Relaxed surfaces of ZrNiTe2 (P-3m1)

Miller indices refer to the conventional cell with roughly a = 3.9 Å, c = 6.5 Å. A slab's termination, or an adsorbate's site, needn't be the most stable one. Unless it was free, the lattice is the bulk crystal's, which may come from another functional.

A (01-11) slab (10 Ni, 20 Te and 10 Zr atoms), relaxed in r2SCAN:
40
Lattice="7.5397 0 0 2.0665 7.6192 0 0 0 30.0887" pbc="T T F"
Te 5.98 2.391 8.691
Te 7.028 6.272 8.684
Te 2.417 1.461 8.904
Te 3.392 5.099 8.888
Zr 7.499 0 9.324
Zr 8.376 3.817 9.307
Ni 4.798 6.881 9.995
Ni 5.542 4.449 10.258
Ni 4.839 0.722 10.56
Zr 2.114 1.411 11.934
Zr 3.17 5.33 11.911
Te 6.998 0.145 11.999
Te 8.104 3.923 11.999
Te 4.661 2.821 12.086
Te 5.763 6.608 12.246
Ni 6.804 2.26 13.594
Ni 7.893 6.013 13.603
Te 1.565 1.619 14.813
Te 2.619 5.423 14.81
Zr 4.146 2.956 15.022
Zr 5.153 6.791 15.067
Te 5.668 0.509 15.275
Te 6.68 4.324 15.278
Ni 1.406 3.734 16.486
Ni 2.496 7.488 16.494
Te 3.536 3.139 17.843
Te 4.638 6.926 18.003
Te 7.774 1.983 18.09
Te 8.735 5.824 18.089
Zr 5.119 0.717 18.154
Zr 6.129 4.418 18.178
Ni 2.394 1.406 19.529
Ni 3.757 5.298 19.83
Ni 4.502 2.867 20.093
Zr 7.273 2.128 20.765
Zr 8.463 5.931 20.782
Te 4.815 0.667 21.184
Te 5.908 4.648 21.201
Te 2.271 3.475 21.405
Te 3.319 7.357 21.398

A (01-11) slab (5 Ni, 10 Te and 5 Zr atoms), relaxed in r2SCAN with the first 8 atoms held:
20
Lattice="3.9472 0 0 -1.9736 7.2768 0 0 0 28.7334" pbc="T T F"
Te 1.974 6.746 11.873
Zr 1.974 1.606 12.027
Te 0 3.743 12.18
Ni 0 6.047 13.535
Te 1.974 1.075 14.891
Zr 0 3.212 15.044
Te 1.974 5.349 15.198
Ni 0 0.376 16.553
Te 1.974 1.914 8.644
Te 0 5.108 8.698
Zr 1.974 7.15 9.206
Ni 0 2.733 9.93
Ni 1.974 4.404 10.593
Te 0 2.6 17.969
Zr 1.974 4.727 18.047
Te 0 6.909 18.103
Ni 1.974 1.997 19.689
Zr 0 6.373 20.762
Te 1.974 4.291 20.993
Te 0 1.111 21.39
